Relaxed point defects in Cd2HfO4 (P4122)

Each is one defect in a periodic cell, named by the atoms that it adds and removes. Nearby atoms may have rearranged, and its site needn't be the most stable one. Unless it was free, the lattice is the bulk crystal's, which may come from another functional.

F in place of one O atom (Cd32FHf16O63, charge -1), loosely relaxed in r2SCAN:
112
Lattice="6.5953 6.5953 -9.0924 6.5953 -6.5953 -9.0924 -6.5953 6.5953 -9.0924" pbc="T T T"
Cd 4.953 6.589 -25.004
Cd 6.582 4.966 -22.709
O 4.778 6.359 -22.686
O 8.418 3.436 -22.517
Cd 4.929 8.245 -21.569
O 3.16 4.77 -20.646
O 6.817 1.831 -20.481
Hf 8.218 3.32 -20.431
O 6.813 4.793 -20.412
O 3.103 1.775 -20.288
O 9.726 1.827 -20.234
O 3.157 8.394 -20.245
Cd 4.935 4.918 -19.251
O 1.766 3.124 -18.386
O 8.418 3.196 -18.36
O 1.798 9.748 -18.388
O 1.707 0.17 -18.18
O 4.747 0.198 -18.202
O 11.34 0.232 -18.223
Hf 3.218 1.539 -18.246
Hf 9.858 1.645 -18.159
Cd 6.548 1.656 -18.197
O 4.789 6.854 -18.207
Cd 0.008 8.225 -18.192
Hf 3.3 8.218 -18.166
O 8.361 0.264 -18.122
O 4.613 3.035 -18.087
O 1.807 6.829 -18.135
Cd 1.675 4.924 -17.07
F 6.105 4.615 -16.985
Cd 1.642 11.494 -17.04
O 3.363 1.801 -16.132
O 10.02 1.829 -16.087
O 3.472 8.406 -16.088
Hf 4.795 3.245 -15.993
O -0.213 4.762 -15.974
Cd 4.975 0.021 -15.907
O -0.243 1.789 -15.87
O 6.324 1.897 -15.897
Hf -1.62 3.29 -15.893
Cd -1.564 6.601 -15.885
O -0.207 8.428 -15.862
Hf -1.628 9.894 -15.906
O -0.24 11.389 -15.923
Cd 5.146 6.6 -15.84
O 3.47 4.831 -15.739
Cd 8.22 1.69 -14.776
Cd 1.693 8.244 -14.758
Cd 1.619 1.658 -14.731
Cd 6.739 5.071 -13.979
O 4.731 3.4 -13.928
O 4.776 -3.134 -13.837
O -1.75 3.426 -13.812
O -1.831 10.025 -13.828
O 1.796 -0.237 -13.655
O 8.404 -0.225 -13.696
O 1.825 6.347 -13.674
Hf 3.29 -1.623 -13.63
Cd 6.591 -1.605 -13.642
Hf 9.886 -1.63 -13.632
O 4.774 -0.217 -13.607
Cd 0.058 4.944 -13.644
Hf -3.217 4.971 -13.567
Hf 3.353 4.979 -13.623
O -1.705 6.344 -13.566
O 4.749 6.39 -13.487
O 8.401 -3.146 -13.44
O 1.826 3.432 -13.43
O 8.497 3.434 -13.438
Cd 4.946 1.698 -12.525
Cd -1.683 8.251 -12.49
O 3.166 -1.811 -11.553
O 3.171 4.762 -11.559
O -3.417 4.753 -11.523
O 6.788 -4.752 -11.402
Hf 8.212 -3.297 -11.368
Cd 8.233 0.003 -11.365
O 0.243 1.814 -11.394
O 6.836 1.796 -11.425
Hf 1.651 3.3 -11.355
Hf 8.216 3.304 -11.387
O 6.803 4.75 -11.435
Cd 1.623 6.607 -11.368
O 6.826 -1.795 -11.329
Cd 1.621 0 -11.345
O 0.268 4.788 -11.284
O 3.182 1.819 -11.163
Cd 4.964 4.951 -10.264
Cd 4.941 -1.655 -10.211
Cd -1.637 4.921 -10.223
O 1.837 3.158 -9.275
Cd 6.548 -4.967 -9.096
O 1.837 0.239 -9.052
O 4.807 0.239 -9.114
Cd 0.008 1.619 -9.091
Hf 3.321 1.64 -9.089
O 4.759 -3.429 -8.88
O -1.837 3.17 -8.887
O 4.798 3.18 -8.894
Cd 1.653 4.939 -7.959
Cd 1.734 -1.613 -7.863
O 3.466 1.812 -7.016
O -0.251 4.829 -6.864
O -0.186 1.905 -6.8
Hf -1.642 3.323 -6.825
O 3.5 -1.797 -6.568
O -3.18 4.794 -6.613
O 3.428 4.772 -6.618
Cd 1.681 1.654 -5.683
O 1.993 -0.15 -4.498
Cd -1.7 1.705 -3.392
Cd 1.505 -0.019 -2.3

F in place of one O atom (Cd80FHf40O159, charge +1), relaxed in r2SCAN:
280
Lattice="6.5953 13.1905 -9.0924 6.5953 13.1905 9.0924 13.1905 -6.5953 -9.0924" pbc="T T T"
Cd 18.154 6.593 -15.915
O 19.544 8.404 -15.88
O 17.964 3.438 -13.839
O 17.976 10.032 -13.836
O 14.991 6.359 -13.68
Hf 16.482 4.964 -13.641
O 17.971 6.361 -13.601
Cd 19.79 11.572 -13.64
O 15.01 10.03 -13.444
Cd 18.121 8.256 -12.504
O 16.349 4.777 -11.565
O 16.355 11.373 -11.562
Cd 14.809 0.001 -11.368
O 13.426 1.809 -11.406
Hf 14.822 3.298 -11.369
Cd 14.813 6.593 -11.365
O 13.428 8.404 -11.407
O 20.031 8.412 -11.422
Hf 14.827 9.89 -11.368
Hf 21.429 9.89 -11.365
Cd 21.405 13.195 -11.362
O 13.421 4.782 -11.33
O 13.426 11.377 -11.326
O 20.034 11.381 -11.34
O 16.353 1.814 -11.171
O 16.353 8.41 -11.17
O 22.944 15.004 -11.169
Cd 11.53 4.932 -10.224
Cd 18.122 4.937 -10.234
Cd 11.528 11.523 -10.235
Cd 18.134 11.523 -10.238
O 15.003 3.165 -9.293
O 8.413 9.755 -9.291
O 15.009 9.751 -9.293
O 21.598 16.352 -9.29
Cd 13.186 -4.975 -9.098
O 11.385 0.231 -9.13
O 15.004 0.236 -9.052
Cd 13.19 1.624 -9.092
Hf 16.48 1.646 -9.102
O 11.381 6.83 -9.133
O 15.005 6.828 -9.055
O 17.982 6.831 -9.134
Hf 9.896 8.23 -9.09
Cd 13.193 8.213 -9.093
Hf 16.491 8.226 -9.094
Cd 19.787 8.222 -9.099
O 8.405 13.42 -9.054
O 11.382 13.424 -9.122
O 14.999 13.423 -9.051
O 17.982 13.42 -9.137
O 21.596 13.426 -9.052
Cd 13.189 14.808 -9.097
Hf 16.495 14.805 -9.096
Cd 19.785 14.815 -9.095
Hf 23.08 14.829 -9.087
O 11.373 3.16 -8.893
O 17.969 3.161 -8.899
O 11.377 9.757 -8.894
O 17.973 9.757 -8.899
O 17.952 16.359 -8.891
O 24.563 16.352 -8.897
Cd 14.854 -1.659 -7.964
Cd 8.253 4.935 -7.953
Cd 14.85 4.936 -7.955
Cd 8.257 11.521 -7.951
Cd 14.863 11.52 -7.96
Cd 21.446 11.531 -7.953
Cd 21.441 18.124 -7.953
O 10.031 1.813 -7.013
O 16.593 1.855 -7.023
O 10.033 8.412 -7.014
O 16.628 8.413 -7.019
O 10.003 15.001 -7.007
O 16.622 15.006 -7.02
O 23.218 15.009 -7.014
O 12.968 -1.817 -6.852
O 12.955 4.782 -6.857
O 6.358 11.383 -6.859
O 12.97 11.366 -6.858
O 19.552 11.379 -6.86
O 19.545 17.973 -6.851
Hf 11.551 -3.295 -6.821
Cd 11.571 -0.004 -6.818
O 12.947 1.809 -6.78
Hf 11.552 3.3 -6.818
Cd 11.568 6.592 -6.82
Cd 18.169 6.6 -6.82
O 6.358 8.408 -6.777
O 12.958 8.398 -6.779
O 19.553 8.406 -6.784
Hf 4.959 9.895 -6.822
Hf 11.562 9.884 -6.818
Hf 18.153 9.892 -6.821
Cd 11.599 13.164 -6.833
Cd 18.165 13.186 -6.82
O 12.953 15.034 -6.773
O 19.553 14.996 -6.782
Hf 11.449 16.389 -6.811
Hf 18.161 16.476 -6.815
Cd 18.172 19.792 -6.813
O 10.033 -1.814 -6.622
O 10.027 4.779 -6.62
O 16.628 4.79 -6.624
O 10.037 11.374 -6.625
O 16.629 11.375 -6.623
O 16.626 17.966 -6.618
O 23.216 17.97 -6.624
Cd 8.256 1.655 -5.687
Cd 14.831 1.682 -5.679
Cd 8.256 8.256 -5.687
Cd 14.855 8.257 -5.685
Cd 8.208 14.835 -5.656
Cd 14.857 14.851 -5.672
Cd 21.449 14.851 -5.68
Cd 21.447 21.447 -5.682
O 11.43 16.657 -4.755
O 4.778 3.437 -4.74
O 11.373 3.436 -4.74
O 17.967 3.435 -4.747
O 11.377 10.032 -4.743
O 17.972 10.03 -4.744
O 17.947 16.621 -4.744
O 8.408 -0.236 -4.585
O 15.021 -0.228 -4.6
O 8.403 6.358 -4.592
O 15.002 6.363 -4.585
O 8.404 12.949 -4.581
O 15 12.954 -4.584
O 21.594 12.954 -4.586
O 14.954 19.524 -4.607
Cd 6.597 -1.623 -4.547
Hf 9.894 -1.634 -4.545
O 11.384 -0.236 -4.504
Cd 6.593 4.974 -4.546
Hf 9.894 4.962 -4.547
Cd 13.19 4.98 -4.548
Hf 16.489 4.969 -4.547
O 4.783 6.358 -4.501
O 11.375 6.361 -4.503
O 17.979 6.362 -4.507
Cd 6.59 11.564 -4.545
Hf 9.896 11.553 -4.548
Cd 13.192 11.564 -4.542
Hf 16.488 11.552 -4.547
Cd 19.783 11.57 -4.548
O 11.38 12.966 -4.525
O 17.972 12.955 -4.508
Hf 16.474 18.15 -4.542
Hf 9.892 18.166 -4.532
Cd 19.773 18.168 -4.541
O 11.408 19.557 -4.523
O 17.95 19.553 -4.507
O 8.408 3.433 -4.356
O 8.413 10.03 -4.353
O 8.45 16.627 -4.361
O 21.596 16.626 -4.351
Cd 13.164 18.163 -4.423
O 15.006 3.443 -4.348
O 15.007 10.028 -4.348
O 14.969 16.637 -4.344
Cd 4.938 1.657 -3.427
Cd 11.526 1.662 -3.412
Cd 4.933 8.262 -3.42
Cd 11.53 8.259 -3.411
Cd 18.122 8.259 -3.411
Cd 11.542 14.847 -3.404
Cd 18.126 14.848 -3.408
Cd 18.127 21.449 -3.408
Cd 11.533 21.465 -3.398
O 3.159 4.777 -2.469
O 9.746 4.778 -2.465
O 16.353 4.777 -2.472
O 9.76 11.376 -2.472
O 16.349 11.372 -2.471
O 9.774 17.975 -2.477
O 16.349 17.97 -2.471
Cd 8.216 -0.005 -2.273
O 6.824 1.804 -2.315
O 13.425 1.813 -2.316
Hf 8.223 3.287 -2.295
Hf 14.825 3.301 -2.273
Cd 8.211 6.605 -2.291
Cd 14.816 6.597 -2.273
O 6.826 8.411 -2.314
O 13.423 8.404 -2.309
O 20.022 8.404 -2.313
Hf 8.229 9.896 -2.278
Hf 14.823 9.89 -2.272
Hf 21.412 9.897 -2.28
Cd 8.219 13.187 -2.269
Cd 14.815 13.186 -2.269
O 13.43 15.003 -2.307
Hf 14.835 16.482 -2.251
Cd 14.829 19.787 -2.262
O 13.432 21.586 -2.313
Hf 14.825 23.081 -2.273
O 6.831 4.782 -2.222
O 13.429 4.788 -2.236
O 6.829 11.38 -2.234
O 13.425 11.379 -2.234
O 20.019 11.379 -2.231
O 13.439 17.976 -2.162
O 3.162 1.812 -2.086
O 9.752 1.816 -2.076
O 9.755 8.414 -2.079
O 16.351 8.412 -2.075
O 9.766 15.01 -2.079
O 16.355 15.007 -2.072
O 16.353 21.6 -2.076
Cd 11.538 4.935 -1.15
Cd 4.928 4.94 -1.138
Cd 18.123 4.936 -1.135
Cd 11.531 11.53 -1.137
Cd 18.119 11.528 -1.139
Cd 11.524 18.128 -1.098
O 8.395 3.139 -0.202
O 1.824 3.158 -0.199
O 8.408 9.76 -0.2
O 15.003 9.754 -0.197
O 15.013 16.344 -0.182
O 8.419 16.356 -0.206
Hf 3.286 1.615 -0.043
O 4.778 6.818 0.007
O 11.359 6.822 -0.035
O 14.998 6.83 0.043
O 17.972 6.832 -0.041
O 8.387 6.856 0.03
Cd 6.581 8.229 -0.002
Cd 13.186 8.209 -0.001
Hf 16.484 8.231 0.001
Hf 9.898 8.251 -0.005
O 8.404 13.431 0.037
O 11.38 13.425 -0.041
O 15.004 13.421 0.043
Hf 9.896 14.823 0.004
Cd 13.194 14.806 0.009
Hf 16.492 14.817 0.008
O 11.378 20.029 -0.032
Cd 13.192 21.409 0.003
O 15.004 20.025 0.05
O 4.769 3.162 0.218
O 11.374 9.756 0.197
O 17.969 9.757 0.197
O 11.376 16.344 0.202
Cd 8.469 4.945 0.981
Cd 8.259 11.535 1.133
Cd 14.85 11.524 1.139
F 6.397 4.742 2.144
O 10.023 8.411 2.075
O 16.624 8.415 2.077
O 10.027 15.005 2.077
O 6.365 11.377 2.23
O 12.953 11.378 2.234
O 12.95 17.975 2.232
Cd 4.872 6.659 2.306
O 6.333 8.384 2.318
O 12.955 8.407 2.311
Hf 4.957 9.91 2.27
Hf 11.555 9.893 2.276
Cd 11.566 13.187 2.273
O 12.951 14.998 2.319
Hf 11.555 16.486 2.278
Cd 11.567 19.789 2.279
O 3.491 4.798 2.456
O 10.028 11.372 2.468
O 10.029 17.969 2.47
Cd 8.245 8.254 3.408
Cd 8.254 14.85 3.409
O 11.373 10.028 4.349
Cd 6.594 11.567 4.544
Hf 9.891 11.555 4.543
O 8.404 12.953 4.503
Hf 9.89 18.152 4.544
O 11.379 12.95 4.584
O 8.411 10.026 4.742
O 8.411 16.625 4.743
O 9.752 11.375 6.621
Cd 8.201 13.184 6.81
O 6.825 11.371 6.857

F in place of one O atom (Cd32FHf16O63, charge +1), loosely relaxed in HSE06:
112
Lattice="6.5953 6.5953 -9.0924 6.5953 -6.5953 -9.0924 -6.5953 6.5953 -9.0924" pbc="T T T"
Cd 4.97 6.588 -24.999
Cd 6.59 4.969 -22.727
O 4.785 6.356 -22.688
O 8.413 3.438 -22.539
Cd 4.931 8.255 -21.601
O 3.164 4.773 -20.654
O 6.832 1.807 -20.507
Hf 8.23 3.291 -20.48
O 6.835 4.78 -20.407
Hf 1.644 9.887 -20.438
O 3.168 1.807 -20.261
O 9.759 1.814 -20.26
O 3.17 8.412 -20.252
Cd 4.931 4.937 -19.319
O 8.4 3.15 -18.39
O 1.825 3.158 -18.381
O 1.823 9.749 -18.372
O 4.792 0.237 -18.214
O 11.384 0.241 -18.217
Hf 3.288 1.617 -18.215
Cd 6.597 1.624 -18.191
Hf 9.897 1.623 -18.185
O 4.784 6.815 -18.177
Cd -0.001 8.206 -18.178
Hf 3.295 8.231 -18.185
O 1.815 0.235 -18.135
O 8.403 0.237 -18.146
O 1.814 6.827 -18.142
O 4.77 3.162 -17.964
Cd 1.662 4.932 -17.053
Cd 1.658 11.523 -17.041
O 3.415 1.814 -16.097
O 10.024 1.822 -16.112
O 3.404 8.446 -16.112
F 6.397 4.732 -16.046
Cd 5.003 -0.027 -15.924
O -0.24 1.803 -15.877
O 6.353 1.839 -15.866
Hf 4.857 3.2 -15.903
Hf -1.627 3.288 -15.908
O -0.226 4.777 -15.937
Cd -1.613 6.596 -15.906
Cd 4.868 6.661 -15.876
O -0.246 8.4 -15.873
Hf -1.641 9.891 -15.904
O -0.24 11.373 -15.949
O 3.491 4.797 -15.727
Cd 1.622 1.642 -14.753
Cd 8.259 1.661 -14.766
Cd 1.64 8.27 -14.774
O -1.836 3.431 -13.839
O 4.837 3.463 -13.848
O -1.818 10.027 -13.834
O 1.806 -0.243 -13.677
O 8.404 -0.237 -13.674
O 1.829 6.358 -13.696
Hf 3.303 -1.63 -13.64
Cd 6.599 -1.624 -13.639
Hf 9.891 -1.636 -13.637
O 4.789 -0.226 -13.614
Cd -0.007 4.98 -13.638
Hf 3.294 4.967 -13.628
O -1.831 6.355 -13.6
O 4.811 6.358 -13.615
O 1.852 3.432 -13.457
Cd 6.569 4.968 -13.512
O 8.414 -3.169 -13.437
O 8.379 3.441 -13.432
Cd 4.947 1.656 -12.496
Cd -1.657 8.254 -12.516
O 3.163 -1.816 -11.563
O -3.434 4.781 -11.565
O 3.178 4.783 -11.574
O 6.837 -4.792 -11.4
Hf 8.23 -3.297 -11.367
Cd 1.617 0.005 -11.381
Cd 8.219 -0.002 -11.364
O 0.239 1.817 -11.419
O 6.835 1.811 -11.394
Hf 1.64 3.294 -11.372
Cd 1.622 6.596 -11.365
O 6.837 -1.815 -11.329
O 0.243 4.786 -11.348
O 6.842 4.781 -11.258
O 3.171 1.824 -11.174
Cd 4.948 -1.66 -10.242
Cd -1.653 4.931 -10.234
Cd 4.928 4.935 -10.197
O 1.817 3.166 -9.305
Cd 6.596 -4.972 -9.093
O 4.767 0.226 -9.126
O 1.796 0.258 -9.069
Cd -0.011 1.628 -9.094
Hf 3.307 1.653 -9.096
O 4.762 -3.42 -8.889
O -1.808 3.157 -8.897
O 4.777 3.157 -8.89
Cd 1.888 -1.647 -8.115
Cd 1.673 4.933 -7.961
O 3.421 1.816 -7.022
O -0.22 4.769 -6.861
O -0.262 1.783 -6.772
Hf -1.636 3.305 -6.821
O 3.439 -1.816 -6.62
O -3.153 4.786 -6.621
O 3.432 4.777 -6.617
Cd 1.65 1.655 -5.682
O -1.815 3.437 -4.744
O 1.763 -0.267 -4.605
Hf 3.283 -1.639 -4.543
Cd -1.655 1.674 -3.405
Cd 1.626 -0.002 -2.268

F in place of one O atom (Cd32FHf16O63, atomic moments summing to 0.5 μB), relaxed in HSE06:
112
Lattice="6.5953 6.5953 -9.0924 6.5953 -6.5953 -9.0924 -6.5953 6.5953 -9.0924" pbc="T T T"
Cd 4.968 6.588 -24.999
Cd 6.59 4.968 -22.727
O 4.784 6.354 -22.687
O 8.416 3.438 -22.538
Cd 4.933 8.254 -21.6
O 3.165 4.771 -20.655
O 6.835 1.807 -20.51
Hf 8.233 3.291 -20.478
O 6.838 4.779 -20.406
Hf 1.645 9.887 -20.438
O 3.169 1.809 -20.26
O 9.761 1.816 -20.259
O 3.171 8.414 -20.25
Cd 4.934 4.937 -19.319
O 8.401 3.149 -18.391
O 1.827 3.158 -18.383
O 1.826 9.75 -18.373
O 4.791 0.238 -18.215
O 11.382 0.242 -18.219
Hf 3.288 1.617 -18.217
Cd 6.597 1.628 -18.192
Hf 9.896 1.625 -18.185
O 4.784 6.816 -18.178
Cd -0.001 8.207 -18.178
Hf 3.296 8.231 -18.184
O 1.815 0.236 -18.134
O 8.403 0.238 -18.145
O 1.815 6.829 -18.141
O 4.767 3.161 -17.963
Cd 1.661 4.932 -17.051
Cd 1.657 11.523 -17.041
O 3.41 1.814 -16.099
O 10.023 1.822 -16.113
F 6.39 4.728 -16.053
O 3.404 8.448 -16.112
O -0.242 11.374 -15.951
Cd 5.005 -0.027 -15.925
O -0.243 1.803 -15.876
O 6.35 1.839 -15.864
Hf 4.854 3.199 -15.903
Hf -1.631 3.288 -15.908
O -0.229 4.776 -15.939
Cd -1.615 6.595 -15.907
Cd 4.87 6.661 -15.875
O -0.248 8.401 -15.871
Hf -1.642 9.891 -15.904
O 3.49 4.795 -15.725
Cd 1.619 1.643 -14.751
Cd 8.258 1.662 -14.766
Cd 1.64 8.268 -14.774
O 4.833 3.462 -13.85
O -1.837 3.429 -13.84
O -1.82 10.027 -13.836
O 1.807 -0.245 -13.679
O 8.405 -0.238 -13.676
O 1.829 6.356 -13.697
Hf 3.304 -1.63 -13.641
Cd 6.6 -1.625 -13.638
Hf 9.891 -1.636 -13.637
O 4.789 -0.228 -13.614
Cd -0.007 4.979 -13.638
Hf 3.294 4.967 -13.627
O -1.832 6.354 -13.598
O 4.809 6.357 -13.611
O 1.854 3.431 -13.454
Cd 6.569 4.967 -13.512
O 8.416 -3.17 -13.436
O 8.382 3.44 -13.43
Cd 4.948 1.657 -12.496
Cd -1.656 8.253 -12.515
O 3.164 -1.818 -11.566
O -3.432 4.778 -11.567
O 3.178 4.782 -11.575
O 6.84 -4.791 -11.401
Hf 8.232 -3.296 -11.368
Cd 1.618 0.005 -11.38
Cd 8.221 -0.002 -11.364
O 0.242 1.817 -11.421
O 6.838 1.811 -11.396
Hf 1.641 3.293 -11.371
Cd 1.622 6.596 -11.364
O 6.839 -1.815 -11.327
O 0.246 4.786 -11.346
O 6.846 4.781 -11.254
O 3.173 1.827 -11.173
Cd 4.948 -1.66 -10.241
Cd -1.652 4.931 -10.235
Cd 4.928 4.936 -10.2
O 1.82 3.168 -9.306
Cd 6.595 -4.971 -9.093
O 4.767 0.228 -9.128
O 1.796 0.261 -9.069
Cd -0.01 1.628 -9.094
Hf 3.307 1.653 -9.096
O 4.76 -3.421 -8.888
O -1.81 3.158 -8.896
O 4.775 3.159 -8.889
Cd 1.88 -1.645 -8.109
Cd 1.672 4.934 -7.961
O 3.421 1.82 -7.023
O -0.223 4.769 -6.863
O -0.263 1.786 -6.771
Hf -1.637 3.305 -6.821
O 3.439 -1.818 -6.618
O -3.154 4.785 -6.621
O 3.431 4.775 -6.616
Cd 1.649 1.653 -5.684
O -1.816 3.437 -4.747
O 1.766 -0.268 -4.606
Hf 3.284 -1.641 -4.544
Cd -1.654 1.674 -3.405
Cd 1.627 -0.002 -2.27

F in place of one O atom (Cd32FHf16O63, charge -1), relaxed in HSE06:
112
Lattice="6.5953 6.5953 -9.0924 6.5953 -6.5953 -9.0924 -6.5953 6.5953 -9.0924" pbc="T T T"
Cd 4.954 6.59 -25.002
Cd 6.582 4.965 -22.709
O 4.777 6.356 -22.684
O 8.417 3.433 -22.513
Cd 4.927 8.246 -21.568
O 3.159 4.771 -20.651
O 6.821 1.83 -20.479
Hf 8.223 3.32 -20.428
O 6.818 4.793 -20.414
O 3.109 1.781 -20.285
O 9.73 1.827 -20.232
O 3.159 8.394 -20.242
Cd 4.937 4.917 -19.255
O 1.767 3.127 -18.391
O 8.425 3.2 -18.362
O 1.799 9.75 -18.388
O 1.711 0.174 -18.18
O 4.747 0.198 -18.205
O 11.341 0.234 -18.222
Hf 3.221 1.545 -18.247
Cd 6.552 1.657 -18.195
Hf 9.861 1.651 -18.16
O 4.786 6.86 -18.218
Cd 0.009 8.227 -18.19
Hf 3.301 8.223 -18.167
O 8.367 0.264 -18.122
O 4.616 3.033 -18.085
O 1.807 6.831 -18.135
Cd 1.673 4.922 -17.072
F 6.087 4.615 -16.99
Cd 1.641 11.497 -17.043
O 3.36 1.801 -16.135
O 10.023 1.83 -16.091
O 3.464 8.409 -16.092
Hf 4.797 3.241 -15.99
O -0.212 4.765 -15.972
Cd 4.972 0.014 -15.911
O -0.243 1.789 -15.868
O 6.32 1.883 -15.897
Hf -1.62 3.292 -15.893
Cd -1.57 6.599 -15.886
O -0.214 8.424 -15.859
Hf -1.631 9.894 -15.904
O -0.242 11.387 -15.923
Cd 5.137 6.598 -15.841
O 3.46 4.821 -15.738
Cd 8.222 1.697 -14.779
Cd 1.691 8.246 -14.759
Cd 1.62 1.66 -14.732
Cd 6.739 5.068 -13.987
O 4.721 3.392 -13.927
O 4.775 -3.134 -13.837
O -1.748 3.423 -13.814
O -1.831 10.023 -13.829
O 1.796 -0.236 -13.655
O 8.403 -0.225 -13.698
O 1.823 6.346 -13.675
Hf 3.289 -1.626 -13.631
Cd 6.592 -1.607 -13.64
Hf 9.884 -1.633 -13.633
O 4.774 -0.221 -13.61
Cd 0.057 4.945 -13.645
Hf -3.22 4.967 -13.571
Hf 3.352 4.974 -13.624
O -1.705 6.342 -13.563
O 4.736 6.393 -13.493
O 8.4 -3.15 -13.441
O 1.821 3.43 -13.427
O 8.504 3.425 -13.428
Cd 4.944 1.696 -12.526
Cd -1.68 8.252 -12.49
O 3.169 -1.811 -11.556
O 3.171 4.765 -11.561
O -3.409 4.749 -11.526
O 6.792 -4.753 -11.402
Hf 8.213 -3.296 -11.369
Cd 8.232 0.005 -11.366
O 0.245 1.815 -11.393
O 6.838 1.798 -11.423
Hf 1.653 3.3 -11.356
Hf 8.221 3.306 -11.386
O 6.813 4.754 -11.419
Cd 1.625 6.608 -11.368
O 6.828 -1.795 -11.327
Cd 1.623 0.001 -11.344
O 0.269 4.79 -11.285
O 3.184 1.823 -11.161
Cd 4.964 4.949 -10.264
Cd 4.939 -1.655 -10.211
Cd -1.639 4.919 -10.221
O 1.838 3.165 -9.28
Cd 6.55 -4.967 -9.097
O 1.843 0.245 -9.056
O 4.807 0.243 -9.118
Cd 0.011 1.616 -9.085
Hf 3.321 1.644 -9.089
O 4.764 -3.426 -8.877
O -1.834 3.172 -8.884
O 4.798 3.181 -8.889
Cd 1.655 4.942 -7.957
Cd 1.719 -1.604 -7.847
O 3.462 1.815 -7.019
O -0.251 4.825 -6.864
O -0.196 1.906 -6.798
Hf -1.645 3.322 -6.824
O 3.508 -1.797 -6.567
O -3.186 4.792 -6.611
O 3.428 4.773 -6.616
Cd 1.673 1.642 -5.686
O 2.001 -0.15 -4.491
Cd -1.697 1.7 -3.394
Cd 1.513 -0.016 -2.303
